Relaxed structures: Fm-3m CaO(100) on Fm-3m Li2Se(110)

9 cells of CaO(100) on 4 of Li2Se(110), with [01-2] along [1-1-1]; the film is strained by +1.4% and −4.4% in the plane and +0.8% along its normal. The learned potential PET-MAD placed the film on the substrate, for up to three pairs of terminations. DFT then relaxed up to 6 Å on each side of the interface, with the rest of the substrate held and the rest of the film rigid, and the same atoms of each slab alone.

The interface (72 Ca, 72 Li, 72 O and 36 Se atoms), relaxed in r2SCAN+rVV10:
252
Lattice="8.4201 5.9539 0 -8.4201 5.9539 0 0 0 50.4" pbc="T T F"
Li -6.311 4.629 7.05
Li -2.101 4.629 7.05
Li 2.109 4.629 7.05
Li 6.319 4.629 7.05
Se -8.416 5.953 6.952
Se -4.207 5.953 6.952
Se 0.004 5.953 6.952
Se 4.214 5.953 6.952
Li -6.313 7.276 7.056
Li -2.103 7.276 7.056
Li 2.107 7.276 7.056
Li 6.317 7.276 7.056
Li 0 1.465 9.034
Se -2.102 2.977 8.995
Se 2.108 2.977 8.995
Li -4.21 4.489 9.038
Li 0.001 4.489 9.038
Li 4.21 4.489 9.038
Li -4.211 7.419 9.034
Li 0 7.419 9.034
Li 4.21 7.419 9.034
Se -2.102 8.931 8.995
Se 2.108 8.931 8.995
Li 0.001 10.443 9.038
Se 0.001 0 11.148
Li -6.311 4.47 11.132
Li -2.101 4.47 11.132
Li 2.109 4.47 11.132
Li 6.319 4.47 11.132
Se -4.209 5.954 11.148
Se 0.001 5.954 11.148
Se 4.211 5.954 11.148
Li -6.315 7.441 11.131
Li -2.105 7.441 11.131
Li 2.105 7.441 11.131
Li 6.315 7.441 11.131
Li 0 1.489 13.226
Se -2.105 2.977 13.226
Se 2.105 2.977 13.226
Li -4.21 4.465 13.226
Li 0 4.465 13.226
Li 4.21 4.465 13.226
Li -4.21 7.442 13.226
Li 0 7.442 13.226
Li 4.21 7.442 13.226
Se -2.105 8.931 13.226
Se 2.105 8.931 13.226
Li 0 10.419 13.226
Se 0 0 15.331
Li -2.105 1.488 15.331
Li 2.105 1.488 15.331
Li -6.315 4.465 15.331
Li -2.105 4.465 15.331
Li 2.105 4.465 15.331
Li 6.315 4.465 15.331
Se -4.21 5.954 15.331
Se 0 5.954 15.331
Se 4.21 5.954 15.331
Li -2.105 7.442 15.331
Li 2.105 7.442 15.331
Li 0 1.489 17.436
Se -2.105 2.977 17.436
Se 2.105 2.977 17.436
Li -4.21 4.465 17.436
Li 0 4.465 17.436
Li 4.21 4.465 17.436
Li -4.21 7.442 17.436
Li 0 7.442 17.436
Li 4.21 7.442 17.436
Se -2.105 8.931 17.436
Se 2.105 8.931 17.436
Li 0 10.419 17.436
Li 2.098 1.485 19.521
Li -2.116 4.481 19.509
Li 2.129 4.464 19.533
Se -0.002 5.946 19.505
Se 4.216 5.937 19.54
Se -4.222 5.952 19.529
Li -2.098 7.449 19.527
Li 2.114 7.432 19.528
Li 6.307 7.414 19.495
Li 2.078 10.384 19.548
Se 0.003 11.899 19.549
Li -2.099 10.412 19.566
Li -0.004 1.54 21.546
Li -4.149 7.528 21.523
Li -0.007 7.475 21.544
Se -2.108 2.977 21.598
Li -4.314 4.44 21.63
Li 0.045 4.484 21.584
Li 4.19 7.45 21.594
Se 2.105 3.007 21.672
Se 2.093 8.882 21.654
Se -2.087 8.968 21.68
Li 4.232 4.5 21.773
Li 0.04 10.409 21.778
Li -6.278 6.99 23.023
Li 2.093 7.052 23.345
Li 6.349 7.127 23.274
Li -2.104 7.252 23.379
Li -2.171 4.552 23.504
Se -0.073 5.921 23.645
Se -4.17 5.969 23.631
Se 0.049 0.055 23.762
Se 4.247 6.006 23.767
Li 1.402 4.067 24.41
Li 6.155 4.643 24.526
Li -6.248 5.006 24.68
O 1.316 3.834 26.32
O 6.006 4.482 26.455
Ca 1.722 1.538 26.617
Ca 3.64 4.226 26.59
O -6.202 5.134 26.556
Ca -3.846 5.537 26.616
Ca 0.757 6.219 26.603
Ca 5.441 6.875 26.615
O -3.389 3.201 26.701
Ca -1.079 3.535 26.69
Ca -1.993 8.117 26.713
O 0.342 8.51 26.738
Ca 2.699 8.76 26.729
Ca -0.129 10.833 26.656
O -0.638 1.266 26.826
O -1.557 5.839 26.808
O 3.086 6.513 26.839
O -4.355 7.872 26.766
O 1.734 1.556 29.016
O 3.611 4.193 29.025
Ca 5.947 4.531 29.043
Ca -6.208 5.189 29.04
Ca -4.351 7.834 29.045
O -0.134 10.806 29.043
Ca -0.611 1.218 29.067
Ca -3.4 3.204 29.052
O -1.04 3.542 29.052
Ca 1.283 3.868 29.05
O -3.896 5.51 29.06
Ca -1.542 5.845 29.078
O 0.793 6.15 29.059
Ca 3.135 6.499 29.078
O 5.473 6.822 29.051
O -2.004 8.187 29.052
Ca 0.338 8.487 29.058
O 2.677 8.843 29.061
O -0.601 1.217 31.457
Ca 1.738 1.548 31.457
O -3.408 3.202 31.457
Ca -1.069 3.533 31.457
O 1.27 3.863 31.457
Ca 3.609 4.194 31.457
O 5.948 4.525 31.457
O -6.215 5.186 31.457
Ca -3.876 5.517 31.457
O -1.537 5.848 31.457
Ca 0.802 6.179 31.457
O 3.141 6.51 31.457
Ca 5.48 6.84 31.457
O -4.344 7.833 31.457
Ca -2.005 8.164 31.457
O 0.334 8.494 31.457
Ca 2.673 8.825 31.457
Ca -0.134 10.81 31.457
Ca -0.601 1.217 33.874
O 1.738 1.548 33.874
Ca -3.408 3.202 33.874
O -1.069 3.533 33.874
Ca 1.27 3.863 33.874
O 3.609 4.194 33.874
Ca 5.948 4.525 33.874
Ca -6.215 5.186 33.874
O -3.876 5.517 33.874
Ca -1.537 5.848 33.874
O 0.802 6.179 33.874
Ca 3.141 6.51 33.874
O 5.48 6.84 33.874
Ca -4.344 7.833 33.874
O -2.005 8.164 33.874
Ca 0.334 8.494 33.874
O 2.673 8.825 33.874
O -0.134 10.81 33.874
O -0.601 1.217 36.291
Ca 1.738 1.548 36.291
O -3.408 3.202 36.291
Ca -1.069 3.533 36.291
O 1.27 3.863 36.291
Ca 3.609 4.194 36.291
O 5.948 4.525 36.291
O -6.215 5.186 36.291
Ca -3.876 5.517 36.291
O -1.537 5.848 36.291
Ca 0.802 6.179 36.291
O 3.141 6.51 36.291
Ca 5.48 6.84 36.291
O -4.344 7.833 36.291
Ca -2.005 8.164 36.291
O 0.334 8.494 36.291
Ca 2.673 8.825 36.291
Ca -0.134 10.81 36.291
Ca -0.601 1.217 38.708
O 1.738 1.548 38.708
Ca -3.408 3.202 38.708
O -1.069 3.533 38.708
Ca 1.27 3.863 38.708
O 3.609 4.194 38.708
Ca 5.948 4.525 38.708
Ca -6.215 5.186 38.708
O -3.876 5.517 38.708
Ca -1.537 5.848 38.708
O 0.802 6.179 38.708
Ca 3.141 6.51 38.708
O 5.48 6.84 38.708
Ca -4.344 7.833 38.708
O -2.005 8.164 38.708
Ca 0.334 8.494 38.708
O 2.673 8.825 38.708
O -0.134 10.81 38.708
O -0.601 1.218 41.099
Ca 1.738 1.549 41.112
O -3.408 3.202 41.099
Ca -1.068 3.533 41.112
O 1.27 3.864 41.099
Ca 3.61 4.195 41.112
O 5.948 4.525 41.099
O -6.215 5.187 41.099
Ca -3.875 5.518 41.112
O -1.537 5.848 41.099
Ca 0.803 6.179 41.112
O 3.141 6.51 41.099
Ca 5.481 6.841 41.112
O -4.343 7.833 41.099
Ca -2.004 8.164 41.112
O 0.334 8.495 41.099
Ca 2.674 8.825 41.112
Ca -0.133 10.81 41.112
Ca -0.6 1.216 43.497
O 1.738 1.546 43.46
Ca -3.407 3.201 43.497
O -1.068 3.53 43.46
Ca 1.271 3.862 43.497
O 3.609 4.192 43.46
Ca 5.949 4.524 43.497
Ca -6.213 5.185 43.497
O -3.875 5.515 43.46
Ca -1.536 5.847 43.497
O 0.803 6.176 43.46
Ca 3.142 6.508 43.497
O 5.481 6.838 43.46
Ca -4.342 7.831 43.497
O -2.004 8.161 43.46
Ca 0.336 8.493 43.497
O 2.674 8.823 43.46
O -0.133 10.807 43.46

The strained slab of Fm-3m CaO(100) alone (72 Ca and 72 O atoms), relaxed in r2SCAN+rVV10:
144
Lattice="8.4201 5.9539 0 -8.4201 5.9539 0 0 0 30.24" pbc="T T F"
O -0.599 1.209 6.739
Ca 1.74 1.54 6.715
O -3.405 3.194 6.739
Ca -1.066 3.525 6.715
O 1.273 3.855 6.739
Ca 3.612 4.186 6.715
O 5.951 4.517 6.739
O -6.212 5.178 6.739
Ca -3.873 5.51 6.715
O -1.534 5.84 6.739
Ca 0.805 6.171 6.715
O 3.144 6.502 6.739
Ca 5.483 6.833 6.715
O -4.341 7.825 6.739
Ca -2.002 8.156 6.715
O 0.337 8.486 6.739
Ca 2.676 8.817 6.715
Ca -0.131 10.802 6.715
Ca -0.599 1.21 9.094
O 1.74 1.54 9.083
Ca -3.406 3.194 9.094
O -1.067 3.525 9.083
Ca 1.272 3.856 9.094
O 3.611 4.186 9.083
Ca 5.95 4.517 9.094
Ca -6.212 5.179 9.094
O -3.873 5.51 9.083
Ca -1.534 5.841 9.094
O 0.805 6.171 9.083
Ca 3.143 6.502 9.094
O 5.482 6.833 9.083
Ca -4.341 7.825 9.094
O -2.002 8.156 9.083
Ca 0.337 8.487 9.094
O 2.676 8.817 9.083
O -0.131 10.802 9.083
O -0.599 1.21 11.495
Ca 1.74 1.541 11.495
O -3.406 3.195 11.495
Ca -1.067 3.526 11.495
O 1.272 3.856 11.495
Ca 3.611 4.187 11.495
O 5.95 4.518 11.495
O -6.212 5.179 11.495
Ca -3.873 5.51 11.495
O -1.534 5.841 11.495
Ca 0.805 6.172 11.495
O 3.143 6.502 11.495
Ca 5.482 6.833 11.495
O -4.341 7.826 11.495
Ca -2.002 8.156 11.495
O 0.337 8.487 11.495
Ca 2.676 8.818 11.495
Ca -0.131 10.803 11.495
Ca -0.599 1.21 13.912
O 1.74 1.541 13.912
Ca -3.406 3.195 13.912
O -1.067 3.526 13.912
Ca 1.272 3.856 13.912
O 3.611 4.187 13.912
Ca 5.95 4.518 13.912
Ca -6.212 5.179 13.912
O -3.873 5.51 13.912
Ca -1.534 5.841 13.912
O 0.805 6.172 13.912
Ca 3.143 6.502 13.912
O 5.482 6.833 13.912
Ca -4.341 7.826 13.912
O -2.002 8.156 13.912
Ca 0.337 8.487 13.912
O 2.676 8.818 13.912
O -0.131 10.803 13.912
O -0.599 1.21 16.329
Ca 1.74 1.541 16.329
O -3.406 3.195 16.329
Ca -1.067 3.526 16.329
O 1.272 3.856 16.329
Ca 3.611 4.187 16.329
O 5.95 4.518 16.329
O -6.212 5.179 16.329
Ca -3.873 5.51 16.329
O -1.534 5.841 16.329
Ca 0.805 6.172 16.329
O 3.143 6.502 16.329
Ca 5.482 6.833 16.329
O -4.341 7.826 16.329
Ca -2.002 8.156 16.329
O 0.337 8.487 16.329
Ca 2.676 8.818 16.329
Ca -0.131 10.803 16.329
Ca -0.599 1.21 18.745
O 1.74 1.541 18.745
Ca -3.406 3.195 18.745
O -1.067 3.526 18.745
Ca 1.272 3.856 18.745
O 3.611 4.187 18.745
Ca 5.95 4.518 18.745
Ca -6.212 5.179 18.745
O -3.873 5.51 18.745
Ca -1.534 5.841 18.745
O 0.805 6.172 18.745
Ca 3.143 6.502 18.745
O 5.482 6.833 18.745
Ca -4.341 7.826 18.745
O -2.002 8.156 18.745
Ca 0.337 8.487 18.745
O 2.676 8.818 18.745
O -0.131 10.803 18.745
O -0.599 1.21 21.137
Ca 1.741 1.541 21.15
O -3.405 3.195 21.137
Ca -1.066 3.526 21.15
O 1.273 3.857 21.137
Ca 3.612 4.188 21.15
O 5.95 4.518 21.137
O -6.212 5.18 21.137
Ca -3.872 5.511 21.15
O -1.534 5.841 21.137
Ca 0.805 6.172 21.15
O 3.144 6.503 21.137
Ca 5.483 6.834 21.15
O -4.341 7.826 21.137
Ca -2.001 8.157 21.15
O 0.337 8.487 21.137
Ca 2.677 8.818 21.15
Ca -0.13 10.803 21.15
Ca -0.597 1.209 23.535
O 1.741 1.538 23.498
Ca -3.404 3.193 23.535
O -1.066 3.523 23.498
Ca 1.274 3.855 23.535
O 3.612 4.185 23.498
Ca 5.952 4.517 23.535
Ca -6.211 5.178 23.535
O -3.873 5.508 23.498
Ca -1.533 5.84 23.535
O 0.805 6.169 23.498
Ca 3.145 6.501 23.535
O 5.483 6.831 23.498
Ca -4.34 7.824 23.535
O -2.002 8.154 23.498
Ca 0.338 8.486 23.535
O 2.676 8.815 23.498
O -0.13 10.8 23.498
